Relaxed structures from a DFT study of S on C's site in C (Fd-3m)

They can include metastable forms and reference structures, such as a clean host or a free molecule. Learned potentials proposed many of the starting structures, and made any amorphous part.

A periodic cell (C255S, charge +2), relaxed in r2SCAN:
256
Lattice="-7.1201 7.1201 7.1201 7.1201 -7.1201 7.1201 7.1201 7.1201 -7.1201" pbc="T T T"
C 6.228 6.228 -6.225
C 7.117 5.34 -5.338
C 5.339 7.119 -5.336
C 6.227 4.45 -4.449
C 4.449 6.23 -4.448
C 3.562 3.561 -3.56
C 7.116 3.561 -3.56
C 5.339 5.34 -3.56
C 3.561 7.122 -3.56
C 2.676 2.672 -2.668
C 6.227 2.669 -2.67
C 9.773 2.672 -2.668
C 4.451 4.45 -2.67
C 8.005 4.452 -2.671
C 2.673 6.234 -2.669
C 6.229 6.23 -2.671
C 4.449 8.011 -2.671
C 3.562 1.78 -1.779
C 7.116 1.78 -1.779
C 1.789 3.564 -1.776
C 5.339 3.558 -1.781
C 8.892 3.564 -1.776
C 3.561 5.34 -1.781
C 7.117 5.339 -1.781
C 5.339 7.119 -1.783
C 3.558 8.9 -1.783
C 10.647 1.786 -1.747
C 2.673 0.891 -0.888
C 6.227 0.89 -0.889
C 9.77 0.884 -0.871
C 0.907 2.676 -0.871
C 4.451 2.67 -0.889
C 8.005 2.669 -0.888
C 6.229 4.446 -0.894
C 2.674 4.452 -0.887
C 0.891 6.235 -0.887
C 4.45 6.228 -0.894
C 2.667 8.011 -0.894
C 0.003 -0.004 0.008
C 3.56 0.002 0
C 7.117 0.001 0.001
C 10.675 -0.004 0.01
C 1.788 1.779 0.009
C 5.339 1.78 0
C 8.89 1.781 0.009
C 0.002 3.564 0.01
C 3.561 3.558 0.001
C 7.117 3.558 0
C 1.779 5.34 0.001
C 5.338 5.331 -0.008
C 3.555 7.116 -0.007
C 1.77 8.899 -0.008
C 2.666 -0.885 0.888
C 6.228 -0.886 0.889
C 9.787 -0.893 0.895
C 0.891 0.891 0.895
C 4.449 0.892 0.89
C 8.005 0.89 0.895
C 11.567 0.888 0.897
C -0.889 2.672 0.897
C 2.673 2.67 0.895
C 6.229 2.668 0.89
C 9.787 2.669 0.895
C 4.45 4.446 0.889
C 8.011 4.445 0.888
C 0.891 4.452 0.895
C -0.891 6.234 0.895
C 2.668 6.229 0.889
C 6.235 6.211 0.872
C 0.885 8.011 0.889
C 4.447 8.008 0.874
C 2.65 9.796 0.872
C 0.884 11.572 0.888
C 5.333 7.088 1.748
C 3.527 8.894 1.748
C 3.555 -1.77 1.777
C 7.123 -1.773 1.777
C 10.68 -1.781 1.782
C 1.778 0.002 1.782
C 5.339 0.003 1.78
C 8.898 0.001 1.782
C 0 1.78 1.784
C 3.561 1.78 1.782
C 7.117 1.78 1.782
C 10.678 1.78 1.784
C -1.781 3.561 1.784
C 1.779 3.558 1.782
C 5.339 3.557 1.78
C 8.899 3.558 1.782
C -0.003 5.341 1.782
C 3.555 5.333 1.777
C 7.123 5.33 1.777
C -1.781 7.122 1.782
C 1.772 7.116 1.777
C -0.004 8.9 1.78
C -1.781 10.678 1.782
C 1.769 10.684 1.777
C 2.65 -2.652 2.664
C 6.231 -2.654 2.669
C 9.793 -2.668 2.672
C 0.885 -0.886 2.67
C 4.447 -0.883 2.669
C 8.011 -0.886 2.672
C -0.892 0.89 2.672
C 2.669 0.892 2.671
C 6.228 0.892 2.671
C 9.789 0.89 2.672
C -2.671 2.669 2.672
C 0.889 2.67 2.672
C 4.449 2.668 2.671
C 8.009 2.668 2.671
C 2.667 4.446 2.672
C 6.231 4.443 2.669
C -0.891 4.45 2.672
C -2.67 6.23 2.671
C 0.885 6.228 2.672
C 4.447 6.214 2.669
C -0.893 8.011 2.671
C 2.653 8.008 2.669
C -2.67 9.789 2.671
C 0.882 9.792 2.669
C 3.527 -3.528 3.566
C 7.151 -3.528 3.555
C 1.77 -1.771 3.561
C 5.339 -1.769 3.56
C 8.908 -1.771 3.56
C -0.003 0.002 3.56
C 3.558 0.003 3.561
C 7.12 0.003 3.56
C -1.781 1.78 3.56
C 1.779 1.78 3.56
C 5.339 1.78 3.56
C 8.899 1.78 3.56
C -3.56 3.558 3.56
C -0.003 3.558 3.56
C 3.558 3.557 3.56
C 7.12 3.557 3.561
C -1.781 5.34 3.56
C 1.77 5.331 3.56
C 5.339 5.329 3.56
C -3.558 7.119 3.561
C -0.004 7.119 3.56
C 3.527 7.088 3.555
C -1.781 8.9 3.56
C 1.768 8.9 3.56
C 2.667 -0.886 4.449
C 0.889 0.89 4.449
C 4.45 0.892 4.45
C -0.892 2.669 4.449
C 6.228 2.668 4.45
C 9.789 2.67 4.449
C 8.011 4.446 4.449
C -2.671 4.45 4.449
C -4.447 6.228 4.449
C -2.67 8.011 4.45
C 6.318 -4.361 4.54
C 4.447 -2.654 4.452
C 8.028 -2.652 4.456
C 6.231 -0.883 4.452
C 8.009 0.892 4.45
C 2.669 2.668 4.45
C 0.885 4.446 4.451
C 4.447 4.443 4.452
C -0.893 6.23 4.45
C 2.65 6.211 4.456
C 6.231 6.214 4.452
C 4.36 7.921 4.54
C 0.882 8.008 4.452
C 3.555 -1.773 5.344
C 7.123 -1.77 5.344
C 1.779 0.001 5.339
C 5.339 0.003 5.341
C 8.899 0.002 5.339
C 0 1.78 5.337
C 3.561 1.78 5.339
C 7.117 1.78 5.339
C -1.781 3.561 5.337
C 1.778 3.558 5.339
C 5.339 3.557 5.341
C 8.898 3.558 5.339
C -3.56 5.341 5.339
C -0.003 5.339 5.339
C 3.555 5.33 5.344
C 7.123 5.333 5.344
C -5.334 7.116 5.344
C -1.781 7.122 5.339
C 1.769 7.116 5.344
C 7.151 -5.346 5.373
C 5.333 -3.528 5.373
C 5.345 7.088 5.373
C 6.231 -6.232 6.246
C 4.447 -4.448 6.246
C 2.668 -2.669 6.232
C 6.235 -2.652 6.249
C 0.891 -0.893 6.225
C 4.45 -0.886 6.232
C -0.889 0.888 6.224
C 2.673 0.89 6.226
C 6.229 0.892 6.231
C -2.673 2.672 6.224
C 0.891 2.669 6.226
C 4.449 2.668 6.231
C 8.005 2.67 6.226
C 2.666 4.445 6.233
C 6.228 4.446 6.232
C -4.454 4.452 6.225
C -0.892 4.452 6.226
C -6.23 6.229 6.232
C -2.671 6.234 6.226
C 0.884 6.228 6.233
C 4.443 6.211 6.249
C 5.339 -5.34 7.131
C 3.555 -3.556 7.128
C 1.779 -1.781 7.12
C 5.338 -1.771 7.129
C 0.002 -0.004 7.11
C 3.561 0.001 7.12
C 7.117 0.002 7.121
C -1.781 1.78 7.11
C 1.788 1.781 7.112
C 5.339 1.78 7.12
C -3.565 3.564 7.11
C 0.003 3.564 7.113
C 3.56 3.558 7.121
C 7.117 3.558 7.12
C -5.342 5.34 7.12
C -1.78 5.349 7.112
C 1.778 5.34 7.121
C 5.34 5.331 7.129
C 4.45 -2.668 8.015
C 2.674 -0.893 8.008
C 0.907 0.884 7.992
C 4.451 0.89 8.01
C -0.889 2.672 7.995
C 2.673 2.669 8.009
C 6.227 2.67 8.01
C 4.449 4.446 8.015
C -2.677 4.469 7.992
C 0.89 4.451 8.009
C 3.561 -1.781 8.902
C 1.789 -0.004 8.897
C 0.031 1.786 8.868
C 3.562 1.78 8.9
C -1.775 3.592 8.868
C 1.786 3.564 8.897
C -0.802 0.801 9.702
C -2.76 2.759 9.701
C 2.673 -2.674 9.79
C 0.907 -0.909 9.785
C 2.676 0.888 9.789
C 0.905 2.672 9.789
C 1.788 -1.789 10.681
C 0.031 -0.032 10.686
S -1.781 1.78 10.681
C 1.79 1.78 10.681
C 0.905 0.888 11.572

A periodic cell (C255S, charge +1, net moment 1 μB), relaxed in r2SCAN:
256
Lattice="-7.1201 7.1201 7.1201 7.1201 -7.1201 7.1201 7.1201 7.1201 -7.1201" pbc="T T T"
C 6.228 6.229 -6.227
C 7.118 5.341 -5.34
C 5.339 7.12 -5.338
C 6.228 4.45 -4.45
C 4.45 6.23 -4.448
C 3.562 3.561 -3.559
C 7.117 3.56 -3.561
C 5.34 5.34 -3.56
C 3.562 7.123 -3.559
C 2.675 2.673 -2.668
C 9.776 2.67 -2.669
C 4.451 4.45 -2.67
C 8.006 4.451 -2.672
C 2.676 6.237 -2.67
C 6.23 6.23 -2.672
C 4.451 8.011 -2.671
C 3.562 1.78 -1.779
C 7.116 1.779 -1.779
C 1.792 3.567 -1.774
C 5.34 3.557 -1.783
C 8.894 3.562 -1.779
C 3.563 5.342 -1.781
C 7.119 5.338 -1.784
C 1.781 7.124 -1.78
C 5.34 7.12 -1.783
C 3.559 8.901 -1.782
C 10.636 1.779 -1.748
C 2.672 0.892 -0.889
C 6.227 0.89 -0.889
C 9.765 0.885 -0.866
C 0.914 2.678 -0.865
C 4.451 2.67 -0.89
C 8.005 2.668 -0.888
C 6.23 4.444 -0.896
C 2.676 4.454 -0.887
C 0.893 6.237 -0.886
C 4.452 6.229 -0.894
C 2.668 8.012 -0.893
C -0.001 0.001 0.002
C 3.56 0.002 -0.001
C 7.116 0 0.002
C 10.673 -0.006 0.013
C 1.791 1.782 0.011
C 5.339 1.78 0
C 8.888 1.778 0.012
C 0.005 3.567 0.013
C 3.562 3.559 0.002
C 7.119 3.556 -0.002
C 1.781 5.343 0.002
C 5.341 5.328 -0.012
C -0.001 7.124 0.002
C 3.558 7.119 -0.005
C 1.773 8.901 -0.007
C 2.667 -0.886 0.888
C 6.227 -0.887 0.889
C 9.785 -0.893 0.897
C 0.89 0.892 0.893
C 4.449 0.891 0.89
C 8.003 0.89 0.897
C 11.567 0.889 0.896
C -0.889 2.673 0.896
C 2.676 2.67 0.896
C 6.229 2.668 0.89
C 9.787 2.668 0.894
C 4.451 4.446 0.888
C 8.012 4.443 0.886
C 0.892 4.454 0.897
C -0.89 6.237 0.897
C 2.669 6.231 0.89
C 6.235 6.206 0.866
C 0.886 8.012 0.889
C 4.45 8.009 0.876
C 2.656 9.792 0.877
C 0.886 11.572 0.888
C 5.341 7.088 1.737
C 3.557 -1.773 1.777
C 7.121 -1.774 1.778
C 10.68 -1.781 1.783
C 1.778 0.002 1.78
C 5.339 0.002 1.78
C 8.897 0.001 1.784
C 0 1.78 1.783
C 3.562 1.78 1.783
C 7.117 1.779 1.783
C 10.679 1.78 1.783
C -1.78 3.561 1.783
C 1.781 3.559 1.783
C 5.34 3.557 1.779
C 8.901 3.557 1.781
C -0.002 5.342 1.784
C 3.557 5.335 1.778
C 7.125 5.328 1.774
C -1.78 7.123 1.783
C 1.774 7.119 1.778
C -0.003 8.901 1.78
C 3.54 8.901 1.761
C -1.781 10.678 1.783
C 1.773 10.683 1.777
C 2.656 -2.656 2.668
C 6.23 -2.656 2.67
C 9.793 -2.668 2.672
C 0.886 -0.887 2.67
C 4.448 -0.885 2.669
C 8.011 -0.886 2.672
C -0.891 0.89 2.671
C 2.669 0.891 2.67
C 6.228 0.891 2.671
C 9.789 0.891 2.672
C -2.67 2.669 2.672
C 0.889 2.67 2.672
C 4.451 2.669 2.671
C 8.009 2.669 2.671
C 2.667 4.446 2.672
C 6.231 4.444 2.668
C -0.891 4.45 2.672
C -2.669 6.23 2.671
C 0.885 6.229 2.672
C 4.447 6.217 2.668
C -0.892 8.011 2.671
C 2.656 8.009 2.67
C -2.669 9.789 2.671
C 0.884 9.792 2.669
C 3.54 -3.541 3.56
C 7.152 -3.516 3.562
C 1.773 -1.773 3.559
C 5.34 -1.771 3.56
C 8.911 -1.768 3.562
C -0.002 0.001 3.559
C 3.559 0.002 3.559
C 7.12 0.003 3.561
C -1.78 1.78 3.56
C 1.779 1.78 3.56
C 5.34 1.78 3.561
C 8.899 1.781 3.561
C -3.558 3.557 3.56
C -0.004 3.557 3.561
C 3.559 3.557 3.561
C 7.12 3.558 3.56
C -1.781 5.34 3.561
C 1.768 5.328 3.562
C 5.338 5.331 3.558
C -3.558 7.12 3.56
C -0.004 7.12 3.561
C 3.516 7.088 3.561
C -1.781 8.9 3.561
C 1.77 8.9 3.56
C 2.668 -0.887 4.448
C 0.89 0.89 4.448
C 4.451 0.891 4.449
C -0.892 2.669 4.449
C 2.669 2.668 4.45
C 6.229 2.669 4.45
C 9.789 2.67 4.449
C 8.01 4.448 4.448
C -2.671 4.45 4.449
C -4.448 6.229 4.448
C 6.224 6.222 4.445
C -2.67 8.01 4.45
C -0.892 9.789 4.449
C 6.326 -4.322 4.547
C 4.45 -2.656 4.451
C 8.034 -2.646 4.455
C 6.232 -0.883 4.452
C 8.01 0.892 4.45
C 0.883 4.444 4.451
C 4.447 4.444 4.452
C -0.893 6.23 4.45
C 2.645 6.206 4.455
C 4.322 7.914 4.547
C 0.883 8.008 4.452
C 3.558 -1.774 5.341
C 7.125 -1.767 5.346
C 1.781 0 5.336
C 5.34 0.003 5.341
C 0 1.779 5.337
C 3.562 1.78 5.337
C 7.118 1.781 5.339
C -1.781 3.56 5.338
C 1.777 3.557 5.339
C 5.339 3.558 5.341
C 8.898 3.56 5.339
C -3.56 5.341 5.339
C -0.004 5.338 5.34
C 3.553 5.328 5.346
C 7.119 5.338 5.339
C -5.339 7.121 5.339
C -1.782 7.121 5.339
C 1.766 7.114 5.346
C 7.152 -5.324 5.373
C 5.341 -3.516 5.372
C 5.323 7.087 5.373
C 6.224 -6.225 6.239
C 4.447 -4.448 6.243
C 2.669 -2.67 6.229
C 0.893 -0.893 6.223
C 4.452 -0.886 6.232
C -0.888 0.888 6.224
C 2.676 0.89 6.224
C 6.23 0.892 6.231
C -2.672 2.672 6.225
C 0.891 2.668 6.226
C 4.45 2.669 6.23
C 8.006 2.671 6.227
C 2.665 4.443 6.233
C 6.228 4.448 6.231
C -4.453 4.452 6.227
C -0.893 4.451 6.227
C -2.671 6.234 6.227
C 0.882 6.227 6.234
C 6.235 -2.646 6.254
C 4.441 6.205 6.255
C 5.338 -5.338 7.129
C 3.557 -3.558 7.125
C 1.781 -1.782 7.118
C 5.341 -1.768 7.132
C 0.005 -0.006 7.107
C 3.563 0.001 7.118
C -1.781 1.78 7.111
C 1.791 1.778 7.108
C 5.34 1.781 7.12
C -3.563 3.563 7.114
C 0 3.562 7.115
C 3.56 3.557 7.122
C 7.118 3.56 7.119
C -5.343 5.342 7.118
C -1.782 5.347 7.114
C 1.777 5.338 7.122
C 5.337 5.329 7.131
C 4.451 -2.668 8.014
C 2.676 -0.893 8.006
C 0.914 0.885 7.986
C 4.451 0.891 8.01
C -0.89 2.67 7.996
C 2.673 2.668 8.008
C 6.228 2.67 8.01
C 4.449 4.444 8.016
C -2.672 4.464 7.997
C 0.888 4.45 8.01
C 3.562 -1.781 8.901
C 1.792 -0.006 8.894
C 0.031 1.779 8.857
C 3.562 1.78 8.899
C -1.781 3.579 8.881
C 1.784 3.562 8.898
C -0.794 0.794 9.663
C -2.745 2.744 9.716
C 2.676 -2.676 9.79
C 0.915 -0.915 9.782
C 2.675 0.889 9.788
C 0.902 2.672 9.788
C 1.791 -1.791 10.678
C 0.032 -0.033 10.664
C 1.788 1.782 10.678
S -1.695 1.695 10.766
C 0.898 0.895 11.565
C 0.887 -0.888 13.348

A periodic cell (C255S), relaxed in r2SCAN:
256
Lattice="-7.1201 7.1201 7.1201 7.1201 -7.1201 7.1201 7.1201 7.1201 -7.1201" pbc="T T T"
C 7.115 5.346 -5.345
C 6.228 4.454 -4.452
C 4.456 6.238 -4.454
C 3.571 3.569 -3.559
C 7.115 3.563 -3.56
C 5.343 5.347 -3.561
C 3.575 7.136 -3.56
C 2.686 2.682 -2.669
C 6.227 2.671 -2.669
C 4.458 4.458 -2.669
C 8.004 4.452 -2.669
C 6.23 6.234 -2.668
C 2.697 6.259 -2.67
C 4.456 8.018 -2.669
C 2.673 9.791 -2.668
C 3.566 1.783 -1.78
C 1.812 3.588 -1.779
C 5.342 3.563 -1.779
C 8.892 3.557 -1.781
C 7.118 5.342 -1.777
C 3.574 5.354 -1.776
C 1.793 7.135 -1.776
C 5.343 7.125 -1.774
C 3.564 8.904 -1.774
C 1.781 10.679 -1.777
C 2.675 0.892 -0.89
C 6.225 0.889 -0.89
C 0.923 2.69 -0.883
C 4.453 2.671 -0.89
C 8.003 2.667 -0.89
C 2.687 4.462 -0.887
C 6.23 4.451 -0.887
C 0.901 6.248 -0.887
C 4.457 6.237 -0.882
C 2.675 8.018 -0.882
C 0.89 9.791 -0.887
C 3.56 0.001 0.001
C 7.112 -0.001 0.001
C 1.791 1.787 0.001
C 5.339 1.78 0
C 8.887 1.773 0.001
C 0.01 3.571 -0.002
C 3.566 3.56 0.001
C 7.118 3.559 0.001
C 1.784 5.346 0.001
C 5.341 5.338 0.005
C -0.001 7.127 0.001
C 3.562 7.123 0.012
C 1.777 8.902 0.005
C 2.666 -0.886 0.889
C 6.229 -0.883 0.891
C 0.884 0.895 0.877
C 4.449 0.891 0.891
C 8.004 0.891 0.892
C 11.568 0.889 0.874
C 2.674 2.669 0.892
C 6.229 2.668 0.891
C 9.793 2.665 0.877
C 4.449 4.442 0.891
C 8.012 4.446 0.889
C 0.891 4.452 0.891
C -0.893 6.235 0.892
C 2.666 6.227 0.893
C 6.23 6.222 0.899
C 0.881 8.01 0.891
C 4.451 8.012 0.911
C 2.66 9.791 0.899
C 0.885 11.573 0.889
C 3.554 -1.772 1.786
C 7.128 -1.761 1.777
C 10.687 -1.776 1.778
C 1.773 0.003 1.775
C 5.339 0.005 1.781
C 8.903 0.008 1.778
C 12.46 0.004 1.769
C -0.005 1.779 1.77
C 3.559 1.779 1.781
C 7.118 1.781 1.781
C 10.683 1.781 1.77
C 1.775 3.552 1.778
C 5.339 3.555 1.781
C 8.905 3.557 1.775
C -0.009 5.336 1.778
C 3.55 5.321 1.777
C 7.124 5.332 1.786
C -1.782 7.12 1.781
C 1.76 7.111 1.777
C 5.332 7.105 1.796
C -0.007 8.9 1.781
C 3.544 8.893 1.796
C -1.781 10.68 1.781
C 1.771 10.685 1.786
C 2.65 -2.651 2.677
C 9.808 -2.655 2.67
C 6.256 -2.633 2.673
C 0.881 -0.883 2.668
C 4.449 -0.88 2.671
C 8.024 -0.871 2.671
C -0.893 0.892 2.663
C 2.664 0.891 2.668
C 6.231 0.895 2.672
C 9.797 0.897 2.666
C 0.881 2.663 2.666
C 4.447 2.665 2.672
C 8.013 2.669 2.668
C -0.898 4.442 2.666
C 2.654 4.431 2.671
C 6.228 4.44 2.671
C 0.87 6.215 2.67
C 4.422 6.193 2.673
C -0.896 8.008 2.672
C 2.632 7.983 2.673
C -2.666 9.792 2.672
C 0.879 9.789 2.671
C 3.533 -3.534 3.572
C 7.23 -3.449 3.554
C 1.768 -1.769 3.561
C 5.35 -1.76 3.56
C 8.944 -1.735 3.563
C -0.005 0.004 3.558
C 3.556 0.004 3.56
C 7.128 0.012 3.561
C -1.781 1.78 3.558
C 1.772 1.776 3.559
C 5.339 1.78 3.562
C 8.905 1.784 3.559
C -0.017 3.544 3.56
C 3.55 3.548 3.561
C -3.557 3.556 3.558
C 7.121 3.556 3.56
C -1.785 5.333 3.559
C 1.734 5.295 3.563
C 5.328 5.32 3.56
C 3.447 7.009 3.554
C -3.557 7.117 3.56
C -0.013 7.111 3.561
C -1.781 8.9 3.562
C 1.759 8.889 3.56
C 4.462 -2.649 4.448
C 8.084 -2.595 4.445
C 2.594 6.155 4.445
C 6.215 6.209 4.448
C 2.648 9.777 4.448
C 6.445 -4.234 4.463
C 2.666 -0.885 4.451
C 6.241 -0.873 4.452
C 0.884 0.889 4.452
C 4.448 0.892 4.451
C 8.017 0.899 4.452
C -0.899 2.662 4.451
C 2.66 2.661 4.452
C 6.23 2.668 4.451
C -2.672 4.446 4.452
C 0.86 4.421 4.45
C 4.437 4.432 4.452
C 8.011 4.445 4.451
C -4.446 6.228 4.451
C -0.9 6.221 4.452
C 4.233 7.794 4.464
C -2.669 8.009 4.451
C 0.871 7.998 4.452
C 7.173 -5.289 5.336
C 5.39 -3.506 5.336
C 3.562 -1.773 5.339
C 7.147 -1.747 5.341
C 1.777 0.001 5.343
C 5.342 0.007 5.34
C -0.006 1.776 5.346
C 3.556 1.777 5.341
C 7.122 1.783 5.341
C 1.764 3.545 5.344
C -1.785 3.555 5.346
C 5.336 3.553 5.34
C -3.56 5.338 5.343
C -0.016 5.326 5.344
C 3.531 5.307 5.341
C 7.115 5.333 5.339
C -5.334 7.123 5.339
C -1.784 7.117 5.341
C 1.746 7.092 5.341
C 5.288 7.066 5.336
C 3.505 8.849 5.336
C -0.008 8.897 5.34
C 4.469 -4.471 6.183
C 2.672 -2.673 6.223
C 6.249 -2.636 6.237
C 0.889 -0.891 6.234
C 4.451 -0.884 6.23
C -0.891 0.89 6.24
C 2.668 0.889 6.233
C 6.23 0.894 6.23
C -2.671 2.67 6.24
C 0.882 2.662 6.238
C 4.448 2.666 6.23
C -0.899 4.443 6.238
C 2.656 4.432 6.233
C 6.226 4.444 6.23
C -4.452 4.45 6.234
C -2.672 6.229 6.233
C 0.871 6.218 6.233
C 4.429 6.195 6.237
C 2.634 7.99 6.237
C 5.339 -5.34 7.091
C 3.567 -3.568 7.096
C 1.782 -1.783 7.119
C 5.345 -1.768 7.121
C -0.001 0 7.13
C 3.56 0.001 7.121
C -1.781 1.78 7.136
C 1.78 1.778 7.125
C 5.339 1.78 7.121
C -3.562 3.56 7.13
C -0.004 3.557 7.132
C 3.558 3.553 7.121
C 7.118 3.559 7.121
C -5.344 5.343 7.119
C -1.783 5.342 7.125
C 1.773 5.334 7.121
C 5.332 5.328 7.121
C 3.548 7.109 7.118
C 6.23 -4.449 7.994
C 4.454 -2.675 7.997
C 2.673 -0.893 8.009
C 0.897 0.889 8.019
C 4.45 0.89 8.011
C -0.893 2.668 8.031
C 2.676 2.67 8.011
C 6.227 2.67 8.011
C 4.45 4.445 8.012
C -2.672 4.458 8.019
C 0.892 4.453 8.013
C 2.667 6.228 8.011
C 6.224 6.235 7.997
C 5.338 -3.564 8.89
C 3.562 -1.786 8.895
C 1.787 -0.005 8.906
C 0.014 1.787 8.917
C 3.564 1.78 8.901
C -1.775 3.575 8.917
C 1.798 3.569 8.897
C 4.451 -4.452 9.783
C 2.676 -2.678 9.788
C 0.908 -0.909 9.798
C 4.45 -0.895 9.788
C -0.827 0.826 9.786
C 2.678 0.891 9.791
C -2.736 2.734 9.786
C 0.926 2.697 9.793
C 1.79 -1.791 10.681
C 0.025 -0.026 10.692
C 1.799 1.791 10.68
S -1.781 1.78 10.882
C 0.91 0.903 11.568
C 0.886 -0.887 13.343
C -0.912 0.91 13.303
C -0.009 0.008 14.216
